Relaxed surfaces of ZnNiP4O12 (C2/c)

Miller indices refer to the conventional cell with roughly a = 11.9 Å, b = 8.4 Å, c = 10.0 Å, beta = 118.5°. A slab's termination, or an adsorbate's site, needn't be the most stable one. Unless it was free, the lattice is the bulk crystal's, which may come from another functional.

A (11-1) slab (4 Ni, 48 O, 16 P and 4 Zn atoms), relaxed in r2SCAN+U with the first 37 atoms held:
72
Lattice="7.1604 0 0 -1.4703 9.5808 0 0 0 28.6592" pbc="T T F"
O 0.725 9.183 11.283
O 0.822 1.684 11.675
O 3.728 6.439 11.753
O 5.41 2.337 12.213
O 0.842 6.879 12.18
Ni 6.419 0.541 12.435
P 3.918 2.455 12.401
Ni 2.104 5.332 12.435
P 0.29 8.208 12.469
O 3.366 3.785 12.689
O -1.202 8.326 12.656
O 0.48 4.225 13.116
O 3.386 8.979 13.194
O 3.483 1.48 13.586
Zn 4.474 7.164 13.651
O 0.932 8.85 13.784
O 5.571 5.523 13.94
P 2.32 9.572 14.087
P -0.405 4.71 14.241
O 2.667 6.194 14.232
O 6.828 1.096 14.325
O 6.265 3.455 15.092
O 0.51 5.473 15.31
P -0.238 2.041 15.445
O 5.004 7.84 15.452
O 2.504 9.572 15.543
P 2.055 5.789 15.55
O 1.307 2.357 15.685
O 2.713 4.376 15.904
O 2.15 6.734 16.67
O 6.311 1.637 16.763
P 2.223 3.12 16.754
P 5.188 7.84 16.908
O 3.407 2.308 17.056
O -0.584 8.562 17.211
Zn 4.504 0.666 17.344
O 5.495 6.35 17.41
O 3.222 6.768 7.093
O 1.095 8.209 7.36
P 2.211 7.371 7.937
Zn -0.219 9.257 8.069
O 1.814 3.867 8.233
O 5.101 9.043 8.16
O 1.483 6.327 8.948
O 2.873 8.346 9.099
O 1.71 1.055 9.327
P 2.005 4.847 9.282
P 4.39 8.603 9.411
O 3.578 5.103 9.599
O 5.032 7.154 9.749
P 4.525 5.893 10.575
O 4.487 9.513 10.577
O 1.418 4.522 10.672
P 1.898 1.089 10.792
O 5.7 5.027 10.837
O 3.276 1.818 11.083
Zn -0.241 3.601 11.343
O 1.326 3.657 17.823
O 4.108 8.469 17.8
Ni -0.185 2.669 18.409
O 1.543 9.17 18.382
O 5.655 4.088 18.521
Ni 2.532 7.231 18.505
P 0.026 9.28 18.536
O 0.942 1.07 18.702
P 5.093 5.464 18.717
O 3.619 5.596 18.872
O 0.997 6.434 19.342
O -0.471 8.435 19.744
O 5.759 6.162 19.959
P -0.025 6.939 20.318
O 0.162 7.007 21.751

A (10-2) slab (10 Ni, 120 O, 40 P and 10 Zn atoms), relaxed in r2SCAN+U with the first 90 atoms held:
180
Lattice="8.2647 0 0 0 20.5893 0 0 0 28.4755" pbc="T T F"
O 4.837 1.636 11.494
P 6.095 4.808 11.498
O 3.428 11.931 11.494
P 2.17 15.102 11.498
O 7.646 1.963 11.606
O 0.619 12.258 11.606
O 5.317 6.18 11.722
O 2.948 16.475 11.722
O 2.948 3.195 11.814
Zn 3.708 9.835 11.768
O 5.317 13.49 11.814
Zn 4.557 20.13 11.768
O 0.619 7.413 11.93
O 7.646 17.707 11.93
P 2.17 4.568 12.038
O 3.428 7.74 12.042
P 6.095 14.863 12.038
O 4.837 18.035 12.042
O 6.251 4.11 12.83
P 4.191 6.651 12.754
O 2.014 14.405 12.83
P 4.074 16.946 12.754
O 0.985 4.271 12.85
O 3.229 5.388 12.915
O 7.28 14.566 12.85
O 5.035 15.683 12.915
Ni 6.199 2.038 13.003
Ni 2.066 12.332 13.003
O 7.362 8.982 13.091
O 0.903 19.277 13.091
O 5.117 10.099 13.155
O 2.119 10.26 13.176
O 3.148 20.394 13.155
O 6.146 20.555 13.176
P 0.058 7.719 13.251
P 8.206 18.014 13.251
O 7.561 6.63 13.964
P 6.303 9.802 13.968
O 0.704 16.925 13.964
P 1.962 20.096 13.968
O 4.751 6.958 14.076
O 3.513 17.252 14.076
O 1.184 0.88 14.192
Zn 7.84 4.535 14.238
O 7.081 11.175 14.192
Zn 0.425 14.83 14.238
O 1.184 8.19 14.284
O 7.081 18.484 14.284
O 4.751 2.112 14.399
O 3.513 12.407 14.399
O 7.561 2.44 14.511
P 1.962 9.563 14.508
O 0.704 12.734 14.511
P 6.303 19.857 14.508
P 0.058 1.351 15.224
P 8.206 11.645 15.224
O 6.146 9.104 15.3
O 3.148 9.265 15.32
O 2.119 19.399 15.3
O 5.117 19.56 15.32
O 7.362 0.088 15.385
O 0.903 10.382 15.385
Ni 6.199 7.032 15.473
Ni 2.066 17.327 15.473
O 3.229 3.681 15.56
O 0.985 4.799 15.625
O 6.251 4.96 15.645
O 5.035 13.976 15.56
O 7.28 15.093 15.625
O 2.014 15.255 15.645
P 4.191 2.419 15.721
P 4.074 12.713 15.721
O 3.428 1.33 16.434
P 2.17 4.501 16.438
O 4.837 11.624 16.434
P 6.095 14.796 16.438
O 0.619 1.657 16.546
O 7.646 11.952 16.546
O 2.948 5.874 16.661
Zn 4.557 9.529 16.708
O 5.317 16.169 16.661
Zn 3.708 19.824 16.708
O 5.317 2.889 16.754
O 2.948 13.184 16.754
O 7.646 7.106 16.869
O 0.619 17.401 16.869
P 6.095 4.262 16.977
O 4.837 7.434 16.981
P 2.17 14.557 16.977
O 3.428 17.728 16.981
O 7.568 7.511 7.109
O 0.823 17.694 7.327
O 5.188 0.177 8.093
O 1.005 9.122 8.11
O 7.374 19.503 8.066
O 1.991 -0.002 8.173
O 3.168 10.468 8.154
P 0.022 7.858 8.313
O 6.39 10.395 8.298
Ni 6.111 12.217 8.422
P 0.104 18.331 8.418
P 2.031 10.019 8.937
P 6.333 20.428 8.903
O 0.863 6.796 9.042
O 7.351 17.279 9.084
O 7.24 1.107 9.238
O 1.107 11.334 9.263
O 3.482 2.459 9.424
O 4.684 12.821 9.434
O 7.299 8.4 9.512
O 7.554 12.963 9.529
O 0.575 2.92 9.57
Zn 0.493 4.793 9.575
P 6.424 9.69 9.645
Zn 7.793 15.524 9.565
P 1.971 20.167 9.562
O 0.937 18.839 9.668
P 0.009 1.714 10.279
O 2.24 9.319 10.287
P 0.057 11.857 10.303
O 6.108 19.706 10.271
O 5.168 9.43 10.369
O 3.127 19.751 10.417
O 1.118 0.613 10.518
O 5.067 3.991 10.63
Ni 2.028 7.339 10.614
O 7.318 10.663 10.599
O 3.235 14.297 10.635
O 1.024 15.34 10.621
Ni 6.226 17.815 10.596
P 4.068 2.697 10.723
O 7.255 5.21 10.681
O 2.073 5.324 10.721
O 6.179 15.566 10.7
P 4.169 13.036 10.807
P 4.169 16.623 17.669
O 2.073 3.746 17.754
O 7.255 3.86 17.795
O 5.067 5.079 17.846
P 4.068 6.373 17.753
O 6.178 14.093 17.776
O 3.235 15.362 17.84
Ni 2.028 1.73 17.862
Ni 6.226 11.844 17.88
O 1.024 14.32 17.854
O 7.317 18.995 17.877
O 1.118 8.456 17.958
O 3.127 9.908 18.058
O 5.168 20.229 18.107
P 0.009 7.356 18.197
O 6.108 9.953 18.205
P 0.057 17.802 18.173
O 2.24 20.34 18.189
O 0.937 10.821 18.808
P 6.424 19.969 18.831
Zn 0.493 4.277 18.901
O 0.575 6.15 18.905
P 1.971 9.492 18.913
Zn 7.793 14.135 18.911
O 7.554 16.695 18.946
O 7.299 0.669 18.963
O 4.684 16.838 19.042
O 3.482 6.611 19.051
O 7.24 7.962 19.237
O 1.107 18.325 19.212
O 0.863 2.274 19.433
O 7.351 12.38 19.391
P 2.031 19.639 19.539
P 6.333 9.231 19.573
P 0.104 11.328 20.057
Ni 6.111 17.442 20.054
P 0.022 1.212 20.163
O 6.39 19.263 20.178
O 1.991 9.072 20.302
O 3.168 19.191 20.322
O 5.188 8.893 20.383
O 7.374 10.156 20.41
O 1.005 20.537 20.365
O 0.823 11.965 21.148
O 7.569 1.559 21.366

A (11-2) slab (6 Ni, 72 O, 24 P and 6 Zn atoms, net moment 0.8 μB), relaxed in r2SCAN+U with the first 43 atoms held:
108
Lattice="7.1604 0 0 0.9204 13.843 0 0 0 27.5479" pbc="T T F"
O 2.625 12.131 11.23
O 2.058 1.331 11.475
O 6.118 7.26 11.532
Ni 4.495 5.966 11.654
O 2.871 4.672 11.775
O 6.931 10.601 11.833
O 3.233 7.466 12.11
O 7.285 13.644 12.078
O 3.116 9.929 12.326
P 2.809 11.486 12.536
P 2.153 1.683 12.897
P 1.985 4.609 12.999
P 2.68 8.53 12.957
O 0.801 5.471 13.088
O 4.197 12 13.127
O 1.495 3.107 13.206
O 1.188 8.553 13.178
O 3.698 1.86 13.253
O 5.058 5.943 13.648
Zn 6.865 7.071 13.556
O 1.743 11.622 13.599
Ni 7.34 10.262 13.774
O 1.541 0.737 13.9
O 5.777 8.901 13.949
Zn 7.815 13.452 13.992
O 5.104 3.574 14.342
O 2.901 4.82 14.295
O 3.322 8.523 14.421
O 6.331 11.97 14.37
O 5.798 1.209 14.46
P 4.613 2.071 14.549
P 4.839 11.993 14.591
P 4.446 4.997 14.65
P 4.71 9.037 15.012
O 4.403 10.594 15.222
O 4.286 13.057 15.438
O 7.395 6.879 15.47
O 7.748 9.922 15.715
O 3.728 2.009 15.772
Ni 2.104 0.714 15.894
O 1.401 13.263 16.015
O 4.54 5.349 16.073
O 4.894 8.392 16.318
O 4.004 3.527 6.841
O 4.067 6.767 7.245
O 5.243 9.794 7.591
Ni 6.494 11.253 7.65
O 5.546 12.894 7.712
O 4.575 1.447 8.191
P 4.153 3.017 8.182
P 4.105 0.044 8.683
P 4.308 6.999 8.651
O 3.178 10.847 8.681
P 4.308 9.881 8.766
O 2.6 0.059 8.896
O 5.484 3.566 8.897
O 5.885 7.122 8.994
O 3.756 8.458 9.146
O 2.991 3.127 9.19
O 7.445 11.218 9.395
Zn 2.118 12.31 9.441
Ni 1.621 1.693 9.64
O 0.085 0.277 9.685
O 3.778 6.026 9.702
Zn 2.092 4.911 9.934
O 0.54 3.371 9.981
O 0.88 6.443 9.983
O 7.347 8.84 10.006
O 5.209 10.252 10.07
O 5.708 13.688 10.121
P 6.867 7.319 10.22
P 6.21 3.414 10.297
P 6.77 10.272 10.414
P 6.152 0.412 10.757
O 5.806 1.97 10.863
O 5.75 4.435 11.242
O 0.866 2.241 16.24
O 0.808 4.684 16.54
P 0.505 6.253 16.791
P 0.42 3.279 17.194
P 7.814 10.178 17.184
O 1.894 6.764 17.329
P 7.763 13.186 17.322
O 5.66 0.237 17.45
O 6.088 3.302 17.502
O 7.293 11.687 17.509
O 2.192 10.166 17.554
Zn 4.484 1.774 17.735
O 2.793 0.638 17.808
Ni 5.041 5.011 17.94
O 6.587 6.328 17.853
O 7.043 9.272 18.072
Zn 5.361 8.292 18.232
O 3.662 3.565 18.343
O 3.598 12.042 18.27
O 1.559 13.49 18.532
O 1.161 3.177 18.572
O 4.077 6.649 18.58
P 2.56 6.737 18.841
P 3.158 13.472 18.837
O 4.24 9.712 18.914
P 3.066 10.62 18.856
P 2.48 3.732 19.342
O 2.119 5.287 19.337
O 2.034 7.801 19.666
O 2.204 10.892 20.028
O 3.452 13.72 20.237
O 2.592 3.147 20.655

A (001) slab (4 Ni, 48 O, 16 P and 4 Zn atoms), relaxed in r2SCAN+U with the first 36 atoms held:
72
Lattice="7.1604 0 0 -2.3907 6.7495 0 0 0 30.8801" pbc="T T F"
O 4.996 0.324 11.338
O -0.547 2.852 11.425
O 1.908 2.262 11.555
P 2.421 5.752 11.949
Ni 5.051 4.021 12.143
P 0.52 2.29 12.337
O 1.033 5.78 12.732
O 0.336 0.969 12.948
O 3.487 5.19 12.862
O 4.642 2.538 13.441
O 0.826 3.37 13.479
O -1.101 4.976 13.68
P 0.391 4.855 13.866
Zn 4.575 6.367 14.317
P 4.547 1.918 14.768
O 5.159 0.552 14.954
O 3.002 1.833 15.156
O 0.944 5.151 15.194
O 0.902 0.568 15.686
O 3.829 4.948 15.773
O 5.205 2.832 15.903
P 2.087 1.183 16.297
Ni 2.205 6.032 16.491
P 4.715 4.131 16.685
O 1.597 2.482 17.08
O 2.972 0.365 17.21
O -1.261 4.745 17.296
O 5.858 0.162 17.789
O 3.799 3.481 17.827
O 1.642 4.762 18.028
P 2.254 3.396 18.214
Zn -0.164 5.696 18.665
P 6.411 0.458 19.116
O 0.742 0.338 19.302
O 5.975 1.943 19.504
O 2.16 2.776 19.542
O -1.192 4.387 6.047
O 2.196 0.819 7.233
P -0.797 4.432 7.438
O 0.626 5.241 7.663
Ni 0.849 1.974 7.953
P 3.086 0.012 8.134
O -0.65 3.137 8.245
O -1.818 5.321 8.34
O 4.464 0.475 8.43
O 2.108 2.903 9.08
O 0.025 0.77 9.341
P -1.601 6.227 9.616
O -0.06 6.62 9.575
Zn 5.392 1.593 9.866
P 2.589 3.177 10.442
O 4.08 3.015 10.619
O 2.145 4.658 10.809
O -1.896 5.542 10.878
O -0.623 4.333 20.047
O 3.321 0.112 20.148
O 3.394 6.342 20.285
P -0.927 3.021 20.637
Ni 1.742 1.24 20.864
P 2.018 6.399 21.091
O 4.827 3.107 21.349
O 0.112 2.407 21.569
O 1.967 5.081 21.74
O 4.643 0.761 22.196
O -0.846 6.435 22.214
O 2.677 2.313 22.349
P 4.192 2.267 22.589
Zn 1.21 3.633 22.73
P -0.855 5.864 23.594
O 0.008 4.652 23.809
O 4.725 2.692 23.865
O -1.632 6.431 24.682
